Relaxed surfaces of SrMg6Zn3 (C2/m)

Miller indices refer to the conventional cell with roughly a = 11.3 Å, b = 9.8 Å, c = 26.9 Å, beta = 93.2°. A slab's termination, or an adsorbate's site, needn't be the most stable one. Unless it was free, the lattice is the bulk crystal's, which may come from another functional.

A (313) slab (168 Mg, 28 Sr and 84 Zn atoms), relaxed in r2SCAN+rVV10 with the first 104 atoms held:
280
Lattice="15.6838 0 0 4.3296 29.3716 0 0 0 28.2026" pbc="T T F"
Zn 14.894 7.246 11.793
Mg 14.392 16.587 11.771
Mg 12.366 25.492 11.763
Zn 0.789 0.277 11.854
Mg 13.247 13.761 11.893
Mg 19.35 27.158 11.902
Sr 16.954 21.831 12.046
Zn 12.33 8.33 12.107
Mg 9.054 21.79 12.131
Mg 9.662 18.755 12.216
Mg 11.431 2.888 12.312
Zn 6.633 23.299 12.275
Zn 9.764 9.416 12.417
Zn 8.197 16.342 12.351
Mg 10.379 0.062 12.492
Mg 6.727 13.937 12.494
Mg 13.655 0.719 12.572
Mg 7.35 10.901 12.591
Zn 4.074 24.392 12.612
Mg 4.935 2.328 12.687
Sr 15.106 10.858 12.694
Mg 3.145 18.923 12.81
Mg 12.714 5.645 12.899
Mg 17.679 16.102 12.939
Zn 17.156 25.354 12.939
Mg 4.014 7.206 12.968
Zn 4.696 12.001 13.038
Sr 6.861 26.686 13.038
Zn 14.703 26.686 13.038
Mg 7.398 7.899 13.136
Mg 5.379 16.795 13.107
Zn 12.251 28.019 13.136
Mg 12.363 18.357 13.176
Mg 6.248 5.078 13.265
Sr 9.971 13.143 13.381
Mg 4.458 21.673 13.389
Mg 2.043 13.1 13.485
Mg 11.422 23.282 13.504
Zn 9.648 28.981 13.464
Mg 2.666 10.064 13.581
Mg 14.698 23.939 13.583
Zn 1.196 7.66 13.724
Zn 15.313 14.586 13.659
Zn 2.76 0.702 13.8
Mg 13.646 21.113 13.763
Mg 0.339 2.211 13.944
Mg 15.415 5.246 13.859
Sr 8.123 2.17 14.029
Zn 12.746 15.671 13.968
Mg 11.83 10.241 14.182
Zn 8.604 23.724 14.221
Mg 10.057 26.215 14.173
Mg 10.685 7.415 14.304
Zn 10.183 16.756 14.282
Mg 7.14 21.277 14.342
Mg 17.04 27.881 14.313
Zn 13.379 3.329 14.431
Mg 14.065 8.11 14.484
Mg 5.369 9.666 14.542
Mg 7.766 18.242 14.452
Mg 4.613 28.61 14.478
Sr 15.529 18.214 14.557
Zn 19.257 26.015 14.656
Sr 2.972 4.444 14.755
Mg 13.132 12.993 14.77
Mg 4.436 14.549 14.829
Mg 18.218 23.42 14.834
Mg 10.734 4.417 14.86
Zn 5.122 19.33 14.881
Mg 11.36 1.381 14.97
Zn 8.318 5.903 15.03
Mg 7.816 15.244 15.008
Mg 5.79 24.149 14.999
Mg 6.671 12.418 15.13
Mg 12.773 25.815 15.139
Zn 14.226 28.306 15.091
Zn 5.754 6.988 15.344
Sr 10.378 20.488 15.283
Mg 18.162 20.447 15.368
Mg 4.855 1.546 15.549
Mg 3.085 17.412 15.453
Zn 15.741 21.956 15.512
Zn 17.304 14.999 15.588
Zn 3.188 8.073 15.653
Mg 15.834 12.594 15.731
Mg 8.132 28.092 15.729
Mg 16.458 9.559 15.827
Zn 13.182 23.049 15.848
Mg 11.408 28.748 15.808
Mg 14.043 0.986 15.923
Sr 8.53 9.516 15.931
Mg 12.253 17.58 16.047
Mg 6.138 4.302 16.136
Mg 13.122 5.863 16.205
Mg 11.103 14.76 16.176
Zn 10.58 24.011 16.176
Zn 13.804 10.658 16.274
Mg 14.486 15.453 16.344
Zn 8.127 25.344 16.274
Sr 15.969 25.344 16.274
Mg 16.506 6.557 16.373
Mg 5.787 17.014 16.413
Zn 5.675 26.677 16.373
Mg 15.356 3.736 16.502
Mg 9.271 12.954 7.729
Mg 4.775 21.016 7.747
Mg 8.356 9.977 7.821
Mg 4.174 24.143 7.832
Mg 10.345 1.245 7.931
Mg 2.453 12.239 8.037
Sr 12.914 20.982 8.021
Mg 7.353 28.673 7.99
Mg 13.596 1.572 8.057
Zn 6.083 26.218 8.054
Sr 16.096 7.258 8.243
Mg 11.498 10.978 8.212
Mg 8.654 3.89 8.269
Mg 7.897 7.033 8.277
Mg 16.046 25.952 8.289
Mg 10.517 15.784 8.396
Mg 17.659 17.449 8.376
Zn 7.192 19.935 8.399
Zn 10.398 6.043 8.523
Mg 5.258 17.856 8.531
Sr 7.795 23.292 8.542
Mg 19.052 27.142 8.498
Zn 16.586 28.579 8.458
Mg 3.945 15.063 8.551
Zn 7.561 1.397 8.776
Zn 5.762 8.804 8.767
Mg 16.224 20.12 8.802
Zn 18.153 22.165 8.8
Mg 10.201 28.461 8.804
Mg 15.588 23.096 8.87
Mg 2.38 4.172 9.032
Zn 3.272 9.686 8.965
Mg 1.086 1.305 9.112
Mg 4.68 2.012 9.153
Mg 13.314 15.358 9.196
Zn 14.9 17.692 9.188
Zn 13.211 24.559 9.154
Mg 11.572 3.667 9.278
Zn 16.367 10.579 9.314
Sr 5.873 12.148 9.317
Mg 14.12 12.23 9.255
Mg 3.664 6.95 9.43
Zn 10.792 25.733 9.432
Mg 9.689 20.266 9.454
Mg 8.329 17.47 9.555
Sr 13.484 27.871 9.639
Mg 10.531 8.572 9.725
Zn 8.174 26.562 9.651
Mg 13.868 9.252 9.812
Mg 12.79 6.443 9.918
Zn 11.259 13.427 9.851
Mg 12.003 18.155 9.872
Mg 3.227 19.727 9.982
Mg 10.998 23.02 10.039
Zn 5.614 27.96 10.025
Sr 16.55 14.572 10.145
Zn 18.774 29.352 10.07
Mg 8.516 14.48 10.207
Zn 11.9 0.99 10.336
Mg 9.187 11.428 10.348
Mg 18.033 24.677 10.304
Zn 6.066 15.883 10.441
Mg 5.585 25.182 10.422
Zn 7.765 8.991 10.519
Mg 4.614 22.434 10.5
Zn 9.368 2.049 10.618
Mg 6.844 3.536 10.614
Mg 6.224 6.595 10.668
Zn 3.595 16.999 10.739
Sr 14.684 3.512 10.801
Mg 2.712 11.604 10.981
Zn 15.191 25.023 10.99
Mg 16.609 27.527 11.026
Mg 1.653 8.692 11.101
Zn 16.77 18.135 11.099
Mg 13.649 22.595 11.128
Mg 7.965 29.247 11.062
Mg 14.335 19.612 11.169
Mg 6.922 0.522 11.285
Zn 4.224 4.688 11.274
Mg 11.946 11.029 11.287
Mg 4.949 9.495 11.353
Sr 6.386 19.549 11.378
Sr 9.512 5.732 11.497
Mg 4.019 14.329 11.542
Zn 10.129 27.317 11.495
Mg 1.623 5.751 11.55
Mg 11.005 15.912 11.58
Zn 11.656 20.653 11.598
Mg 9.099 24.707 11.559
Mg 2.252 2.684 11.653
Sr 3.421 11.774 16.636
Mg 13.537 20.303 16.646
Mg 4.847 21.879 16.597
Zn 18.772 27.686 16.713
Mg 11.803 8.731 16.839
Mg 11.159 11.729 16.779
Mg 8.144 22.653 16.834
Zn 10.273 6.352 16.947
Zn 8.724 13.215 16.851
Mg 7.062 19.764 16.969
Mg 8.862 3.912 17.128
Zn 16.255 28.778 17.132
Mg 9.511 0.903 17.239
Zn 6.216 14.357 17.208
Sr 1.509 0.75 17.344
Mg 19.169 24.892 17.328
Mg 5.219 8.899 17.427
Zn 17.697 22.36 17.367
Mg 10.461 26.48 17.406
Zn 6.883 1.951 17.535
Mg 4.115 6.156 17.481
Zn 3.754 15.5 17.513
Mg 16.286 19.948 17.588
Mg 13.675 27.375 17.633
Mg 7.489 6.714 17.732
Mg 16.964 16.937 17.712
Mg 14.469 8.221 17.838
Sr 8.945 16.8 17.805
Mg 4.078 3.127 17.894
Zn 12.693 24.697 17.859
Mg 6.591 11.646 17.991
Mg 13.496 13.186 18.074
Zn 14.246 17.896 18.126
Mg 11.644 22.11 18.14
Sr 12.155 3.162 18.163
Mg 14.783 22.774 18.227
Mg 4.804 0.193 18.277
Mg 15.768 10.915 18.33
Mg 17.217 14.018 18.322
Mg 6.187 24.429 18.272
Zn 7.65 26.924 18.324
Zn 1.684 4.675 18.4
Zn 14.746 5.573 18.543
Sr 3.915 19.26 18.65
Zn 9.143 20.776 18.605
Zn 10.595 13.666 18.738
Mg 11.383 19.119 18.682
Zn 12.263 6.669 18.813
Mg 12.199 15.99 18.761
Mg 14.071 0.191 19.003
Zn 6.492 21.726 18.961
Mg 17.334 26.806 19.028
Mg 4.804 27.132 19.025
Mg 9.891 8.277 19.145
Zn 17.051 24.123 19.116
Zn 7.296 9.247 19.193
Mg 9.302 11.237 19.169
Zn 3.965 22.663 19.165
Zn 14.76 25.475 19.349
Mg 11.795 29.151 19.302
Mg 6.437 4.267 19.375
Sr 1.962 8.033 19.408
Mg 4.524 13.541 19.429
Mg 5.857 16.329 19.4
Mg 15.43 2.998 19.498
Mg 7.837 13.933 19.562
Mg 15.024 15.564 19.645
Mg 9.707 5.358 19.656
Zn 2.296 11.687 19.741
Mg 13.972 20.335 19.735
Sr 9.379 24.145 19.718
Zn 12.174 26.408 19.739
Mg 8.876 2.425 19.8
Zn 3.768 5.07 19.911
Sr 12.687 10.427 19.938
Mg 7.324 19.179 19.908
Zn 9.749 27.378 19.882
Mg 5.54 7.274 20.097
Mg 4.773 10.402 20.058
Zn 15.523 12.837 20.065
Mg 17.05 21.521 20.081
Mg 16.254 18.463 20.215
Mg 2.703 2.484 20.319
Mg 7.18 28.701 20.347
Sr 15.001 28.712 20.529

A (11-2) slab (84 Mg, 14 Sr and 42 Zn atoms), relaxed in r2SCAN+rVV10 with the first 66 atoms held:
140
Lattice="7.4514 0 0 -1.5223 30.6359 0 0 0 30.2647" pbc="T T F"
Zn -1.032 29.909 12.129
Mg 2.116 7.013 12.29
Zn 4.727 11.796 12.369
Mg 1.349 24.53 12.585
Mg -0.076 27.228 12.588
Mg 1.193 3.929 12.663
Mg 0.057 15.698 12.728
Sr 5.002 24.594 12.677
Mg 4.148 2.224 12.841
Mg 2.983 14.118 12.857
Zn 2.344 21.883 13.051
Zn 6.871 6.262 13.174
Mg 2.034 11.056 13.229
Mg 1.687 29.717 13.234
Sr -0.306 19.185 13.418
Mg 4.634 28.059 13.367
Mg 4.772 16.563 13.529
Mg 3.343 19.24 13.523
Mg 4.127 5.241 13.578
Zn 1.436 1.297 13.805
Zn 5.716 13.89 13.945
Mg 6.184 0.287 14.163
Mg -0.23 22.507 14.231
Zn 2.268 26.717 14.238
Mg 0.66 8.533 14.384
Mg 6.666 11.22 14.365
Sr 4.317 8.568 14.463
Mg 1.953 16.715 14.666
Zn 4.548 21.504 14.742
Zn 1.627 5.857 14.853
Mg 0.998 13.663 15.038
Zn 2.664 3.426 15.132
Sr 6.39 3.426 15.132
Mg -0.123 25.416 15.098
Mg 3.93 12.072 15.166
Mg 2.808 23.825 15.227
Zn 3.702 0.995 15.412
Zn -0.741 15.984 15.522
Mg 1.853 20.773 15.599
Sr -0.511 28.919 15.802
Mg 4.592 26.268 15.899
Mg 3.146 28.955 15.881
Zn 1.538 10.77 16.026
Mg 4.036 14.981 16.033
Mg 6.596 6.564 16.102
Zn 5.542 23.598 16.32
Zn 3.892 5.555 16.459
Mg 1.202 1.611 16.687
Mg 0.463 18.248 16.742
Mg -0.965 20.925 16.735
Sr 4.113 18.303 16.847
Mg 6.624 9.429 16.898
Mg 2.12 7.771 17.031
Mg 1.772 26.432 17.035
Zn 5.909 0.59 17.09
Zn 1.462 15.605 17.214
Mg 1.181 4.628 17.424
Mg 0.824 23.37 17.407
Mg 3.749 21.79 17.537
Mg 4.135 2.923 17.602
Sr 6.256 12.893 17.588
Mg 3.882 10.26 17.677
Mg 2.457 12.958 17.679
Zn -0.921 25.692 17.896
Mg 1.69 30.475 17.975
Zn 4.839 7.579 18.136
Mg 0.691 19.102 7.835
Zn 3.371 23.348 7.97
Zn 5.59 18.165 8.529
Mg 3.953 20.506 8.492
Mg 1.011 21.971 8.463
Sr 5.795 30.568 8.514
Zn 2.699 2.194 8.662
Zn 3.886 0.029 8.872
Mg 2.949 17.367 8.883
Sr 0.652 25.581 9.018
Mg 4.311 25.706 9.094
Zn 3.322 28.332 9.122
Mg 5.705 22.926 9.338
Mg 0.286 3.192 9.622
Zn -0.796 20.185 9.943
Zn 4.995 2.129 9.994
Mg 1.576 14.724 10.112
Sr 5.103 14.731 10.187
Mg 0.149 17.403 10.238
Mg 0.787 28.864 10.234
Mg 3.239 4.332 10.43
Mg 0.243 6.005 10.36
Zn 5.505 27.834 10.536
Mg 2.808 23.065 10.551
Zn 2.612 12.257 10.819
Mg 1.975 19.939 10.814
Mg 2.146 1.144 11.046
Sr -0.232 9.601 10.968
Mg 3.53 9.615 11.034
Mg 4.758 18.308 11.059
Mg 4.948 6.897 11.162
Mg 3.771 30.168 11.217
Zn 0.152 22.252 11.346
Mg 2.766 26.969 11.436
Zn 5.901 4.178 11.636
Zn 2.45 16.964 11.831
Mg 4.885 21.275 11.848
Zn 6.907 1.751 11.908
Mg 0.024 12.86 11.951
Zn 5.83 5.123 18.246
Mg 3.784 24.638 18.314
Mg 6.371 16.229 18.4
Zn 1.364 20.533 18.434
Zn 6.888 2.648 18.56
Mg 1.071 10.374 18.947
Zn 3.685 15.22 18.943
Mg -1.148 30.601 19.107
Mg -0.935 19.189 19.211
Mg 0.261 27.881 19.224
Mg -0.031 7.368 19.334
Sr 4.03 27.916 19.292
Mg 3.043 5.656 19.4
Mg 1.847 17.582 19.447
Zn 1.191 25.239 19.438
Zn 5.789 9.878 19.604
Mg 1.029 14.503 19.714
Mg 2.12 2.572 19.785
Mg 5.058 0.948 19.931
Zn 0.336 4.708 19.984
Mg 3.675 20.1 20.017
Mg 3.268 8.592 20.123
Mg 2.245 22.777 20.149
Sr 6.158 22.778 20.075
Zn 4.616 17.355 20.314
Mg 5.196 3.859 20.584
Mg 5.617 14.713 20.981
Mg -0.455 11.945 21.051
Sr 3.317 12.065 21.13
Mg 0.872 20.169 21.381
Zn 5.684 19.379 21.746
Mg 2.832 15.589 21.811
Mg -0.073 17.079 21.818
Zn 0.498 14.205 22.311
Mg 3.136 18.454 22.443

A (011) slab (126 Mg, 21 Sr and 63 Zn atoms), relaxed in r2SCAN+rVV10 with the first 78 atoms held:
210
Lattice="11.2634 0 0 0.7944 28.8319 0 0 0 29.1739" pbc="T T F"
Mg 2.156 23.976 12.024
Zn 10.476 4.078 12.056
Sr 10.831 18.713 12.135
Zn 3.61 26.355 12.291
Zn 9.242 26.355 12.291
Sr 6.858 5.165 12.447
Zn 7.214 19.8 12.526
Mg 5.065 28.734 12.558
Mg 9.77 10.116 12.69
Mg 5.084 13.042 12.73
Mg 10.715 13.069 12.656
Mg 8.59 2.093 12.87
Zn 3.432 6.531 12.939
Mg 0.979 15.698 12.922
Sr 3.537 20.951 12.94
Mg 9.761 6.921 13.079
Zn 2.248 28.498 13.076
Zn 7.88 28.507 13.052
Mg 6.426 26.022 13.218
Mg 5.304 17.849 13.362
Zn 11.422 22.31 13.429
Mg 1.124 8.253 13.558
Zn 3.798 15.465 13.557
Zn 9.43 15.464 13.562
Mg 6.445 22.738 13.583
Mg 10.696 28.359 13.601
Zn 7.46 8.642 13.698
Mg 2.287 13.09 13.759
Mg 5.814 2.112 13.921
Mg 1.123 5.049 13.944
Mg 0.182 2.099 13.959
Mg 9.075 24.031 14.048
Sr 4.023 9.996 14.185
Mg 6.61 15.238 14.199
Zn 4.099 24.335 14.158
Mg 2.512 17.886 14.392
Mg 9.099 20.811 14.418
Mg 8.143 17.861 14.46
Zn 0.397 11.113 14.587
Sr 0.794 25.529 14.587
Mg 3.914 4.365 14.714
Mg 2.959 1.415 14.756
Mg 9.546 4.341 14.782
Mg 5.447 6.988 14.974
Sr 8.035 12.23 14.989
Zn 8.753 26.723 15.016
Mg 3.777 27.027 15.126
Mg 10.935 17.177 15.23
Mg 0.612 20.127 15.215
Mg 6.244 20.114 15.253
Mg 9.77 9.136 15.415
Zn 4.598 13.584 15.476
Zn 2.628 6.762 15.612
Zn 8.26 6.761 15.617
Mg 10.934 13.973 15.616
Mg 2.156 22.699 15.573
Mg 6.407 28.32 15.591
Zn 1.43 28.748 15.745
Mg 6.754 4.377 15.811
Mg 6.426 25.036 15.956
Mg 2.297 15.305 16.095
Zn 4.972 22.551 16.122
Zn 10.604 22.56 16.098
Sr 8.521 1.275 16.234
Zn 8.626 15.695 16.235
Mg 11.079 6.528 16.252
Mg 3.467 20.133 16.304
Mg 6.974 9.184 16.443
Mg 1.342 9.157 16.518
Mg 2.287 12.11 16.484
Zn 4.844 2.426 16.648
Mg 7.787 22.324 16.616
Sr 5.199 17.061 16.727
Zn 3.61 24.703 16.883
Zn 9.242 24.703 16.883
Sr 1.227 3.513 17.039
Zn 1.582 18.148 17.117
Mg 10.696 27.082 17.149
Sr 0.917 7.262 7.77
Mg 4.053 11.668 7.977
Mg 4.933 14.657 8.04
Mg 9.891 1.336 8.111
Mg 10.733 15.03 8.055
Zn 1.081 21.746 8.128
Mg 2.899 3.898 8.186
Zn 3.622 28.025 8.154
Sr 9.018 22.86 8.28
Mg 6.559 17.293 8.43
Mg 10.865 19.512 8.531
Mg 4.098 8.652 8.631
Mg 0.874 27.582 8.593
Zn 1.482 1.34 8.683
Zn 9.075 8.514 8.737
Mg 4.363 1.278 8.76
Zn 7.132 1.282 8.804
Mg 6.728 10.019 8.972
Mg 7.903 14.757 9.018
Mg 6.751 6.892 9.096
Mg 0.776 24.383 9.126
Mg 5.857 3.821 9.207
Zn 1.882 10.263 9.239
Zn 3.793 16.929 9.169
Zn 9.434 17.203 9.233
Zn 5.798 24.053 9.188
Mg 0.18 3.787 9.271
Sr 9.919 11.667 9.333
Mg 2.589 19.583 9.364
Mg 3.435 22.565 9.439
Mg 3.445 25.666 9.523
Mg 1.049 16.977 9.6
Zn 9.806 25.898 9.735
Sr 6.543 27.158 9.683
Mg 8.161 19.564 9.82
Zn 6.002 12.791 9.865
Mg 9.535 6.053 10.022
Mg 8.629 3.144 10.086
Mg 3.949 6.043 10.104
Sr 2.293 13.859 10.227
Mg 11.129 8.638 10.583
Mg 5.267 18.846 10.566
Mg 6.204 21.735 10.555
Zn 3.115 28.41 10.626
Mg 9.473 28.593 10.586
Mg 0.605 21.734 10.748
Mg 4.168 10.867 10.828
Zn 10.247 15.255 10.887
Mg 11.216 1.189 11.068
Zn 2.67 8.425 11.146
Mg 5.288 15.546 11.061
Mg 7.796 24.351 11.094
Zn 6.254 1.551 11.193
Mg 1.135 6.013 11.163
Zn 8.198 8.349 11.167
Mg 0.806 26.696 11.375
Mg 7.866 16.959 11.546
Sr 2.942 2.925 11.557
Mg 5.451 8.204 11.649
Zn 2.985 17.423 11.636
Zn 4.918 24.14 11.624
Mg 9.06 21.788 11.703
Zn 10.615 24.183 11.655
Mg 7.933 13.762 11.79
Mg 6.998 10.849 11.883
Mg 1.368 10.875 11.893
Mg 5.061 11.384 17.294
Mg 10.692 11.352 17.284
Mg 4.124 8.465 17.386
Mg 2.982 0.452 17.48
Zn 9.066 4.813 17.544
Mg 6.61 14.031 17.531
Zn 7.938 26.927 17.522
Mg 4.19 5.267 17.632
Sr 9.103 19.254 17.557
Zn 2.248 26.85 17.582
Mg 0.768 24.339 17.834
Zn 9.386 13.805 18.029
Zn 3.861 13.888 18.006
Mg 10.922 16.204 18.005
Zn 5.763 20.655 18.002
Mg 5.059 26.748 18.037
Mg 6.769 6.679 18.116
Mg 0.814 21.024 18.099
Zn 1.809 6.969 18.288
Mg 7.892 11.362 18.348
Mg 0.185 0.471 18.429
Mg 3.384 22.4 18.409
Mg 5.86 0.487 18.628
Mg 6.792 3.381 18.611
Mg 0.936 13.593 18.597
Zn 9.663 22.651 18.723
Sr 9.767 8.364 18.947
Mg 8.101 16.201 19.097
Mg 3.396 19.177 19.128
Mg 2.541 16.201 19.156
Zn 6.061 9.434 19.308
Mg 3.906 2.657 19.363
Sr 6.247 23.944 19.358
Zn 3.09 25.131 19.47
Mg 11.008 5.239 19.589
Mg 9.406 25.355 19.601
Mg 9.467 2.622 19.831
Sr 2.145 10.566 19.847
Mg 9.429 28.463 19.755
Zn 2.62 5.015 19.943
Zn 10.178 11.974 19.94
Mg 0.591 18.405 19.893
Mg 6.162 18.49 19.947
Zn 8.268 5.292 20.013
Zn 7.077 26.967 19.958
Mg 5.313 15.351 20.089
Mg 0.797 26.629 20.075
Mg 4.158 7.472 20.159
Mg 5.331 12.212 20.207
Mg 7.739 21.038 20.175
Zn 10.505 20.795 20.347
Zn 2.989 13.73 20.437
Mg 7.958 13.575 20.543
Zn 4.877 21.137 20.461
Mg 1.197 2.689 20.636
Mg 11.816 23.382 20.628
Mg 5.5 4.933 20.749
Sr 3.834 28.148 20.897
Mg 9.116 18.404 20.969
Zn 3.379 23.183 20.994
Zn 10.997 0.446 21.057
Mg 1.335 7.196 21.121
Mg 7.132 7.569 21.137
Mg 8.007 10.559 21.197
Mg 2.008 20.85 21.173
Sr 11.13 14.983 21.401
